Relaxed structures from a DFT study of interstitial H near the interface of amorphous HfO2 on amorphous InGa3Zn2O8

They can include metastable forms and reference structures, such as a clean host or a free molecule. Learned potentials proposed many of the starting structures, and made any amorphous part.

A periodic cell (Ga30HHf40In10O160Zn20, charge +1), relaxed in r2SCAN:
261
Lattice="11 0 0 0 11 0 0 0 25.96" pbc="T T T"
O 6.24 8.426 0.013
Ga 0.854 4.847 0.181
O 0.634 1.344 0.395
Ga 1.796 9.375 0.551
O 4.503 5.745 0.739
O 4.275 10.996 0.664
O 10.266 5.842 0.938
O 0.465 8.116 0.854
O 3.423 8.462 0.914
Zn 4.774 1.892 0.983
In 9.752 2.444 1.101
O 7.707 9.97 1.299
Zn 7.292 0.855 1.703
O 1.822 5.524 1.663
O 7.173 5.864 1.698
Zn 7.072 7.978 1.767
In 9.796 9.807 1.813
O 1.06 10.386 1.95
Ga 1.418 1.304 2.137
O 6.218 2.627 2.137
Zn 5.702 4.581 2.063
Ga 4.497 9.775 2.09
O 3.168 2.041 2.183
Ga 0.505 6.789 2.263
O 9.011 7.786 2.333
O 0.601 3.048 2.385
O 9.343 0.858 2.468
Ga 8.89 5.624 2.517
In 3.463 6.769 2.463
O 8.905 3.736 2.55
Zn 2.63 3.856 2.699
O 5.226 8.081 2.856
O 5.782 0.058 2.978
O 1.713 7.857 3.162
O 4.242 4.908 3.38
O 3.356 10.17 3.493
Zn 7.548 2.887 3.606
O 10.587 5.815 3.555
Zn 4.077 1.02 3.693
Ga 1.514 9.663 3.732
Ga 0.166 4.088 3.883
O 10.317 9.64 3.984
O 1.174 0.764 4.066
O 8.171 6.056 4.279
In 10.089 0.802 4.495
In 9.061 7.953 4.483
Ga 6.755 10.647 4.463
O 1.9 4.287 4.571
Ga 5.447 7.879 4.708
O 7.1 8.882 4.7
O 8.034 0.962 4.944
O 3.474 6.905 4.887
O 10.245 2.978 5.028
O 6.621 3.552 5.105
Ga 3.475 5.053 5.168
O 3.701 1.968 5.266
Ga 7.215 5.195 5.536
O 1.631 9.338 5.606
O 5.889 6.433 5.721
O 5.887 0.235 5.983
In 1.92 1.222 5.995
Ga 2.767 8.036 6.131
Zn 5.079 2.893 6.164
O 4.584 8.694 6.356
O 9.742 7.905 6.454
O 10.822 0.33 6.565
Zn 0.004 9.334 6.668
Ga 7.467 1.101 6.762
Ga 10.477 3.406 6.792
O 4.088 4.519 6.851
Ga 4.757 10.383 7.117
O 1.089 2.649 7.283
O 10.55 5.149 7.312
O 7.94 5.214 7.261
O 3.05 0.026 7.402
Zn 5.688 7.252 7.412
O 6.328 2.319 7.572
O 9.121 2.327 7.567
Ga 9.132 6.62 7.616
O 2.056 7.447 7.728
O 8.329 10.779 7.82
Ga 9.949 0.659 8.218
Zn 0.962 5.889 8.26
O 7.418 7.666 8.258
In 7.705 3.609 8.626
O 5.777 10.414 8.637
O 0.392 9.823 8.68
Ga 4.263 4.674 8.772
Zn 1.918 2.606 8.927
O 4.584 6.653 8.888
Ga 7.454 9.442 8.877
Ga 2.208 10.315 8.882
Zn 5.491 1.523 9.197
O 3.854 2.875 9.175
O 10.207 6.913 9.215
Ga 2.878 7.394 9.461
O 6.06 4.62 9.632
O 2.41 5.487 9.602
O 3.473 9.175 9.594
O 1.98 0.754 9.966
Ga 10.713 8.666 10.007
O 9.971 1.077 10.07
O 7.215 2.034 10.065
In 6.342 6.663 10.201
O 8.954 9.37 10.158
O 8.907 4.165 10.35
O 6.438 8.854 10.516
O 1.337 7.824 10.624
O 1.282 3.164 10.654
Ga 9.563 5.874 10.674
Ga 4.869 9.907 10.694
O 4.865 0.73 10.832
Ga 8.341 0.963 11.039
Zn 0.569 0.295 11.143
In 3.312 1.999 11.245
O 8.167 6.864 11.205
Ga 1.895 4.842 11.38
Zn 7.19 3.505 11.458
In 10.414 3.025 11.627
O 10.964 5.22 11.659
Ga 7.964 8.819 11.707
O 3.546 4.016 11.766
O 5.08 6.676 11.879
O 0.034 9.54 11.906
O 7.712 10.735 12.244
O 4.514 9.378 12.404
O 8.423 2.231 12.465
Ga 1.081 7.983 12.519
Ga 4.774 5.052 12.558
O 10.916 1.233 12.716
O 2.061 6.256 12.835
O 2.704 0.89 12.902
O 6.29 4.117 12.977
Zn 5.68 8.058 13.202
O 1.126 3.607 13.285
H 8.954 3.445 13.423
O 10.543 7.273 13.388
O 7.59 8.265 13.398
Zn 10.275 10.433 13.447
Zn 3.405 10.194 13.628
O 9.454 4.203 13.82
Hf 0.221 5.392 13.857
Hf 7.315 0.768 14.114
Hf 1.417 1.827 14.111
O 2.049 8.577 14.068
O 4.338 5.23 14.407
Zn 8.89 7.364 14.533
O 5.62 2.007 14.7
Hf 3.152 6.887 14.723
O 8.872 10.671 14.745
O 4.882 7.93 14.97
O 0.529 10.902 15.049
Hf 5.801 4.005 15.058
O 8.329 2.124 15.339
O 6.086 10.596 15.258
O 1.639 5.593 15.352
O 2.853 2.328 15.505
O 3.265 10.52 15.525
O 0.107 2.365 15.642
O 10.093 5.81 15.613
O 7.371 5.029 15.669
Hf 9.185 3.97 15.978
Hf 9.862 0.85 16.107
Hf 4.532 0.963 16.124
O 7.936 7.832 16.157
Hf 1.51 9.458 16.155
Hf 6.148 8.831 16.424
O 2.64 7.638 16.595
O 10.951 8.064 16.662
O 5.379 3.937 17.02
Hf 0.696 6.189 17.09
Hf 1.783 2.992 17.154
O 10.972 4.108 17.181
O 5.459 7.178 17.55
O 10.162 10.365 17.463
O 5.918 1.202 17.584
Hf 9.121 8.477 17.736
O 8.435 4.26 17.801
Hf 6.842 5.63 17.801
O 9.47 1.84 17.871
O 3.472 1.885 17.887
O 4.924 9.709 17.895
O 7.493 9.706 17.856
O 2.146 10.048 17.886
O 2.205 4.819 18.014
Hf 3.656 8.081 18.431
O 1.009 1.708 18.479
O 8.231 6.843 18.69
Hf 5.258 2.838 18.793
O 10.75 5.769 18.939
Hf 10.059 3.638 18.995
O 1.638 7.506 18.983
Hf 10.079 0.399 19.225
Hf 6.405 10.945 19.197
Hf 2.678 0.475 19.309
O 6.08 4.756 19.423
O 10.126 8.448 19.532
O 3.824 6.46 19.672
O 6.907 2.091 19.778
Hf 1.777 5.616 19.929
O 4.624 0.924 19.966
O 3.251 9.422 20.082
O 8.36 10.801 20.087
O 0.774 10.784 20.175
O 0.757 3.861 20.314
O 8.874 4.53 20.346
O 9.889 2.047 20.449
O 4.185 3.441 20.436
Hf 9.453 6.52 20.473
Hf 0.956 8.768 20.52
O 6.127 9.753 20.898
O 2.368 1.585 21.102
Hf 4.729 5.332 21.184
Hf 7.549 3.27 21.283
O 0.399 6.79 21.28
O 8.036 7.7 21.319
Hf 0.567 2.242 21.542
O 2.649 5.592 21.75
Hf 8.082 9.645 21.793
Hf 4.367 9.052 21.865
O 10.259 9.462 21.924
Hf 4.199 2.014 22.005
O 6.622 4.924 21.991
O 5.273 7.188 22.012
O 2.277 8.441 22.141
O 6.209 2.144 22.503
O 9.125 5.773 22.538
O 4.238 10.969 22.52
O 8.693 2.802 22.893
O 4.232 3.977 22.903
Hf 7.215 6.707 22.97
O 0.495 3.458 23.112
Hf 1.624 6.769 23.085
O 0.429 0.925 23.232
O 7.118 8.752 23.452
O 8.658 10.762 23.474
Hf 10.651 10.145 23.736
Hf 9.681 4.339 23.82
O 3.169 1.718 24.007
O 0.337 8.211 23.977
O 4.245 8.925 24.014
Hf 7.101 2.221 24.407
O 3.083 6.357 24.415
O 0.289 5.788 24.502
O 5.772 5.977 24.468
Hf 3.927 10.864 24.559
O 6.074 0.329 24.7
Hf 1.276 2.167 24.676
Hf 4.134 4.488 24.788
O 8.393 6.754 24.785
O 8.023 3.989 24.984
O 1.916 10.32 24.956
Hf 7.486 9.95 25.132
O 5.425 3.017 25.404
Hf 10.174 7.361 25.392
Hf 4.608 7.464 25.365
O 10.663 3.492 25.509
O 2.321 3.819 25.474
O 9.598 9.44 25.488
Zn 7.212 5.516 25.796
O 8.213 1.338 25.887

A periodic cell (Ga30HHf40In10O160Zn20, charge +1), relaxed in r2SCAN:
261
Lattice="11 0 0 0 11 0 0 0 25.96" pbc="T T T"
O 6.312 8.398 0.002
Ga 0.908 4.834 0.188
O 0.678 1.326 0.374
Ga 1.835 9.361 0.553
O 4.545 5.736 0.739
O 4.303 10.983 0.658
O 10.313 5.825 0.935
O 0.527 8.083 0.851
O 3.467 8.454 0.908
Zn 4.804 1.877 0.997
In 9.782 2.437 1.097
O 7.738 9.956 1.309
Zn 7.325 0.844 1.717
O 1.861 5.505 1.676
O 7.201 5.854 1.707
Zn 7.1 7.966 1.779
In 9.824 9.795 1.822
O 1.079 10.37 1.945
Ga 1.437 1.289 2.135
O 6.252 2.615 2.138
Zn 5.731 4.568 2.079
Ga 4.519 9.77 2.095
O 3.188 2.023 2.184
Ga 0.535 6.769 2.272
O 9.041 7.764 2.339
O 0.62 3.031 2.376
O 9.368 0.853 2.465
Ga 8.912 5.612 2.534
In 3.491 6.761 2.462
O 8.927 3.723 2.55
Zn 2.659 3.835 2.709
O 5.247 8.073 2.859
O 5.793 0.05 2.973
O 1.736 7.851 3.16
O 4.262 4.901 3.386
O 3.371 10.157 3.493
Zn 7.58 2.863 3.623
O 10.608 5.795 3.555
Zn 4.078 1.002 3.711
Ga 1.528 9.658 3.736
Ga 0.175 4.064 3.878
O 10.319 9.632 3.98
O 1.182 0.754 4.069
O 8.191 6.038 4.298
In 10.086 0.786 4.5
In 9.062 7.948 4.488
Ga 6.75 10.64 4.47
O 1.908 4.269 4.566
Ga 5.447 7.881 4.719
O 7.102 8.877 4.7
O 8.015 0.972 4.93
O 3.475 6.902 4.885
O 10.242 2.96 5.018
O 6.622 3.544 5.101
Ga 3.472 5.054 5.167
O 3.686 1.981 5.258
Ga 7.208 5.187 5.544
O 1.62 9.324 5.6
O 5.883 6.426 5.717
O 5.855 0.228 5.973
In 1.903 1.264 6.007
Ga 2.756 8.028 6.128
Zn 5.062 2.91 6.152
O 4.57 8.689 6.364
O 9.723 7.904 6.457
O 10.798 0.328 6.555
Zn 0.002 9.322 6.673
Ga 7.422 1.121 6.755
Ga 10.424 3.401 6.787
O 4.072 4.529 6.853
Ga 4.726 10.385 7.122
O 1.045 2.671 7.295
O 10.487 5.146 7.293
O 7.887 5.207 7.289
O 3.018 0.035 7.396
Zn 5.64 7.211 7.421
O 9.057 2.319 7.542
O 6.267 2.323 7.575
Ga 9.068 6.636 7.617
O 2.019 7.439 7.711
O 8.267 10.755 7.769
Ga 9.882 0.628 8.185
Zn 0.899 5.899 8.228
O 7.37 7.66 8.236
In 7.662 3.599 8.651
O 0.359 9.816 8.662
O 5.729 10.436 8.655
Ga 4.187 4.668 8.777
O 4.521 6.642 8.899
Ga 7.394 9.431 8.854
Ga 2.163 10.344 8.883
Zn 1.752 2.654 9.002
Zn 5.382 1.556 9.199
O 3.735 2.896 9.204
O 10.16 6.914 9.2
Ga 2.815 7.407 9.454
O 2.331 5.49 9.585
O 3.423 9.189 9.579
O 5.988 4.596 9.65
O 1.908 0.785 9.955
O 9.865 1.012 10.012
O 7.137 2.019 10.039
Ga 10.669 8.685 10.004
O 8.887 9.324 10.122
In 6.257 6.633 10.234
O 8.826 4.153 10.429
O 6.342 8.813 10.496
Ga 9.505 5.876 10.643
O 1.297 7.851 10.619
O 1.093 3.18 10.726
Ga 4.813 9.929 10.687
O 4.761 0.758 10.844
Ga 8.268 0.923 10.994
Zn 0.454 0.404 11.104
O 8.098 6.84 11.209
In 3.194 2.024 11.276
Ga 1.775 4.863 11.341
Zn 7.05 3.426 11.458
O 10.926 5.367 11.67
Ga 7.884 8.803 11.674
O 3.409 4.043 11.817
In 10.205 3.132 11.912
O 5.003 6.656 11.92
O 10.989 9.584 11.871
O 7.607 10.671 12.157
O 4.419 9.434 12.412
O 8.217 2.106 12.487
Ga 1.055 8.067 12.514
Ga 4.675 5.037 12.617
O 10.793 1.248 12.692
O 2.022 6.332 12.847
O 2.544 0.998 12.955
O 6.192 4.063 12.998
Zn 5.589 8.102 13.173
O 0.896 3.658 13.347
H 8.451 4.792 13.414
O 7.498 8.252 13.371
Zn 10.188 10.484 13.397
O 10.508 7.405 13.453
O 9.304 4.388 13.635
Zn 3.284 10.304 13.596
Hf 0.22 5.52 13.867
Hf 7.209 0.835 14.012
O 2.003 8.649 14.079
Hf 1.233 1.868 14.217
O 4.3 5.216 14.471
Zn 8.889 7.56 14.497
O 8.74 10.68 14.649
Hf 3.133 6.939 14.708
O 5.422 1.901 14.76
O 4.89 7.916 14.976
Hf 5.721 3.905 15.098
O 0.398 10.979 15.111
O 6.088 10.51 15.235
O 10.542 2.405 15.315
O 1.651 5.673 15.329
O 8.025 2.105 15.387
O 3.109 10.635 15.505
O 2.472 2.559 15.611
O 7.315 4.968 15.617
O 10.136 5.725 15.645
Hf 9.164 3.918 15.879
Hf 9.639 0.824 16.075
O 8 7.799 16.164
Hf 1.44 9.513 16.185
Hf 4.681 0.647 16.264
Hf 6.189 8.759 16.381
O 2.626 7.698 16.581
O 10.941 8.035 16.687
O 5.376 3.938 17.072
O 0.115 3.96 17.146
Hf 0.713 6.163 17.07
Hf 1.977 3.069 17.415
O 10.158 10.343 17.45
O 5.498 7.201 17.582
O 4.833 9.796 17.599
O 6.089 1.178 17.651
O 8.507 4.262 17.728
Hf 6.878 5.604 17.77
Hf 9.141 8.458 17.779
O 3.595 1.799 17.908
O 9.486 1.819 17.876
O 7.474 9.655 17.903
O 2.151 10.017 17.924
O 2.307 4.979 18.016
Hf 3.658 8.114 18.396
O 1.071 1.623 18.527
O 8.255 6.811 18.698
Hf 5.372 2.807 18.816
Hf 10.105 3.608 18.934
O 10.787 5.741 18.904
O 1.682 7.549 19.029
Hf 10.242 0.412 19.188
Hf 6.595 0.001 19.285
Hf 2.783 0.417 19.348
O 6.155 4.746 19.414
O 10.153 8.413 19.562
O 3.873 6.491 19.686
O 7.036 2.092 19.824
Hf 1.83 5.662 19.943
O 4.754 0.919 19.997
O 3.444 9.439 20.046
O 8.515 10.797 20.108
O 0.885 3.831 20.204
O 0.872 10.747 20.226
O 8.932 4.497 20.301
O 9.985 2.049 20.44
O 4.257 3.428 20.421
Hf 9.489 6.475 20.46
Hf 0.953 8.75 20.567
O 6.251 9.763 20.929
O 2.458 1.57 21.095
Hf 4.786 5.33 21.16
Hf 7.649 3.277 21.328
O 0.434 6.748 21.295
O 8.115 7.68 21.335
Hf 0.658 2.265 21.518
O 2.711 5.574 21.754
Hf 8.196 9.626 21.818
Hf 4.464 9.038 21.858
Hf 4.28 2.004 22.01
O 6.672 4.914 21.987
O 5.353 7.176 22.015
O 10.349 9.429 21.964
O 2.358 8.414 22.099
O 6.282 2.135 22.516
O 9.161 5.707 22.503
O 4.303 10.954 22.519
O 8.761 2.785 22.933
O 4.293 3.964 22.897
Hf 7.275 6.687 22.969
O 0.542 3.469 23.091
Hf 1.695 6.756 23.091
O 0.5 0.926 23.21
O 7.217 8.732 23.468
O 8.746 10.751 23.493
Hf 10.745 10.146 23.772
Hf 9.725 4.345 23.852
O 3.221 1.702 24.004
O 0.42 8.199 23.99
O 4.305 8.908 24.011
Hf 7.147 2.202 24.426
O 3.147 6.345 24.412
O 0.353 5.775 24.499
O 5.832 5.959 24.473
Hf 3.973 10.846 24.555
O 6.119 0.306 24.699
Hf 1.325 2.166 24.665
Hf 4.192 4.473 24.784
O 8.484 6.668 24.76
O 1.946 10.297 24.945
O 8.076 3.955 25.026
Hf 7.548 9.948 25.142
O 5.468 2.996 25.409
Hf 10.239 7.344 25.393
Hf 4.668 7.45 25.372
O 10.722 3.478 25.512
O 2.374 3.813 25.466
O 9.659 9.417 25.504
Zn 7.26 5.496 25.809
O 8.257 1.296 25.89

A periodic cell (Ga30HHf40In10O160Zn20, net moment 1 μB), relaxed in r2SCAN:
261
Lattice="11 0 0 0 11 0 0 0 25.96" pbc="T T T"
Ga 0.875 4.821 0.222
O 0.649 1.312 0.358
Ga 1.837 9.321 0.548
O 4.541 5.706 0.702
O 4.294 10.975 0.651
O 0.619 7.964 0.77
O 3.49 8.437 0.893
Zn 4.782 1.873 1.002
O 10.277 5.798 0.959
In 9.735 2.432 1.089
O 7.681 9.953 1.32
Zn 7.285 0.846 1.722
O 1.851 5.487 1.694
O 7.192 5.855 1.706
Zn 7.096 7.957 1.799
In 9.78 9.826 1.833
O 1.031 10.333 1.911
Ga 1.405 1.279 2.118
O 6.237 2.605 2.133
Zn 5.745 4.557 2.122
Ga 4.514 9.763 2.093
O 3.161 2.013 2.168
Ga 0.519 6.759 2.276
O 9.073 7.784 2.298
O 0.593 3.03 2.358
O 9.334 0.86 2.466
Ga 8.905 5.585 2.53
In 3.476 6.763 2.458
O 8.891 3.704 2.551
Zn 2.66 3.823 2.712
O 5.243 8.067 2.85
O 5.762 0.049 2.984
O 1.712 7.854 3.152
O 4.255 4.913 3.374
O 3.335 10.15 3.459
Zn 7.575 2.817 3.646
O 10.594 5.786 3.564
Zn 4.044 0.988 3.708
Ga 1.493 9.659 3.727
Ga 0.182 4.058 3.877
O 1.171 0.751 4.038
O 10.313 9.643 3.978
O 8.166 6.065 4.265
In 10.08 0.797 4.508
In 9.072 7.952 4.478
Ga 6.744 10.651 4.472
O 1.913 4.265 4.557
Ga 5.45 7.892 4.712
O 7.11 8.885 4.674
O 8.002 1.002 4.919
O 3.461 6.913 4.879
O 10.245 2.965 5.02
O 6.584 3.575 5.066
Ga 3.469 5.067 5.167
O 3.676 1.968 5.254
Ga 7.204 5.2 5.525
O 1.622 9.343 5.595
O 5.877 6.437 5.713
O 5.869 0.232 5.986
In 1.895 1.244 6.011
Zn 5.054 2.911 6.14
Ga 2.762 8.05 6.13
O 4.578 8.705 6.353
O 10.806 0.336 6.549
O 9.73 7.919 6.451
Zn 0.013 9.331 6.689
Ga 7.432 1.13 6.765
Ga 10.443 3.412 6.79
O 4.065 4.529 6.848
Ga 4.737 10.393 7.135
O 1.057 2.673 7.306
O 7.902 5.22 7.261
O 10.51 5.166 7.271
O 3.031 0.042 7.415
Zn 5.654 7.238 7.413
O 9.069 2.33 7.54
O 6.273 2.346 7.563
Ga 9.094 6.638 7.606
O 2.035 7.477 7.726
O 8.287 10.768 7.777
Ga 9.903 0.648 8.192
Zn 0.924 5.922 8.208
O 7.38 7.667 8.255
In 7.679 3.621 8.634
O 0.384 9.84 8.673
O 5.745 10.446 8.666
Ga 4.204 4.684 8.765
O 4.535 6.659 8.889
Ga 7.42 9.447 8.868
Ga 2.188 10.361 8.91
Zn 1.764 2.652 9.017
Zn 5.393 1.574 9.186
O 3.745 2.919 9.227
O 10.188 6.922 9.193
Ga 2.841 7.428 9.471
O 6.006 4.618 9.649
O 2.341 5.512 9.583
O 3.45 9.21 9.625
O 1.938 0.802 9.991
O 9.888 1.034 10.023
O 7.162 2.024 10.016
Ga 10.701 8.692 10.003
O 8.924 9.322 10.129
In 6.289 6.669 10.209
O 8.86 4.168 10.416
O 6.389 8.854 10.52
Ga 9.528 5.891 10.631
O 1.32 7.874 10.642
O 1.087 3.192 10.744
Ga 4.85 9.961 10.705
O 4.803 0.793 10.849
Ga 8.287 0.947 10.997
Zn 0.465 0.416 11.117
O 8.122 6.846 11.225
In 3.232 2.042 11.299
Ga 1.768 4.881 11.309
Zn 7.04 3.442 11.414
O 10.949 5.405 11.686
Ga 7.935 8.792 11.689
O 3.389 4.078 11.842
In 10.2 3.15 11.913
O 4.975 6.774 11.863
O 0.013 9.613 11.895
O 7.719 10.67 12.191
O 8.201 2.143 12.478
Ga 4.654 5.151 12.535
Ga 1.078 8.12 12.541
O 4.512 9.53 12.46
O 10.778 1.255 12.712
O 6.22 4.239 12.89
O 2.037 6.394 12.882
O 2.562 1.006 12.975
Zn 5.624 8.141 13.195
O 0.878 3.676 13.399
H 8.462 4.848 13.356
O 7.533 8.259 13.398
Zn 10.149 10.473 13.403
O 10.527 7.463 13.494
O 9.297 4.437 13.629
Zn 3.381 10.352 13.678
Hf 0.248 5.572 13.864
Hf 7.215 0.81 14.003
O 2.053 8.714 14.11
Hf 1.213 1.857 14.194
O 5.452 1.959 14.385
O 4.318 5.301 14.409
Zn 8.888 7.566 14.564
Hf 3.163 7.002 14.73
O 8.746 10.636 14.715
Hf 5.713 3.934 14.928
O 4.893 8.026 14.993
O 0.421 10.995 15.128
O 10.554 2.396 15.349
O 1.675 5.707 15.346
O 6.019 10.668 15.313
O 8.027 2.106 15.371
O 2.544 2.399 15.617
O 10.13 5.771 15.629
O 3.217 10.693 15.597
O 7.242 4.947 15.659
Hf 9.19 3.922 15.835
Hf 9.634 0.821 16.103
Hf 4.59 1.127 16.107
O 7.917 7.749 16.241
Hf 1.511 9.574 16.195
Hf 6.149 8.91 16.458
O 2.653 7.728 16.616
O 4.987 3.301 16.663
O 10.957 8.076 16.666
O 0.128 3.999 17.102
Hf 0.725 6.199 17.071
Hf 1.959 3.067 17.388
O 5.462 7.188 17.507
O 10.223 10.39 17.487
O 5.946 1.104 17.622
Hf 7.04 5.816 17.628
O 8.604 4.365 17.656
Hf 9.201 8.526 17.763
O 7.57 9.774 17.813
O 9.413 1.832 17.891
O 3.476 1.787 18.005
O 2.302 4.957 18.045
O 4.997 9.642 18.032
O 2.155 10.061 17.956
Hf 3.69 8.061 18.447
O 0.963 1.741 18.569
Hf 5.335 2.796 18.729
O 8.3 6.909 18.722
Hf 10.106 3.618 18.901
O 6.088 4.682 18.889
O 10.786 5.757 18.89
O 1.671 7.536 19.027
Hf 10.145 0.435 19.236
Hf 6.461 10.923 19.253
Hf 2.722 0.434 19.396
O 10.179 8.466 19.548
O 3.864 6.471 19.745
O 6.971 2.068 19.776
O 4.688 0.902 20.041
Hf 1.789 5.664 19.953
O 3.277 9.418 20.133
O 8.43 10.777 20.115
O 8.861 4.51 20.211
O 0.792 3.883 20.266
O 0.808 10.807 20.25
O 4.352 3.459 20.419
O 9.871 2.089 20.483
Hf 9.495 6.47 20.451
Hf 0.986 8.784 20.565
O 6.195 9.73 20.971
O 2.414 1.665 21.114
Hf 7.68 3.206 21.278
Hf 4.688 5.322 21.267
O 0.421 6.784 21.286
O 8.104 7.671 21.312
Hf 0.587 2.289 21.542
O 6.654 4.897 21.81
O 2.64 5.548 21.786
Hf 8.167 9.611 21.822
Hf 4.406 9.034 21.888
Hf 4.269 1.999 21.992
O 10.322 9.454 21.958
O 5.326 7.169 22.051
O 2.31 8.411 22.181
O 9.146 5.654 22.424
O 6.273 2.127 22.494
O 4.234 10.955 22.52
O 4.266 3.964 22.914
Hf 7.27 6.644 22.921
O 8.72 2.807 22.968
O 0.485 3.482 23.115
Hf 1.634 6.745 23.123
O 0.467 0.922 23.215
O 7.288 8.655 23.503
O 8.714 10.744 23.503
Hf 10.708 10.139 23.774
Hf 9.647 4.394 23.913
O 3.185 1.706 24.021
O 0.314 8.172 23.973
O 4.322 8.915 24.02
Hf 7.129 2.166 24.413
O 5.836 5.92 24.434
O 3.138 6.347 24.397
O 0.326 5.769 24.535
Hf 3.93 10.853 24.562
O 6.086 0.275 24.664
Hf 1.284 2.18 24.66
O 8.536 6.448 24.692
Hf 4.163 4.453 24.825
O 1.926 10.25 24.933
O 8.041 3.88 25.106
Hf 7.519 9.943 25.159
O 5.436 2.962 25.391
Hf 10.193 7.337 25.425
Hf 4.678 7.431 25.35
O 10.688 3.474 25.521
O 2.342 3.813 25.481
O 9.628 9.391 25.534
Zn 7.207 5.455 25.816
O 8.226 1.227 25.874
O 6.349 8.334 25.943
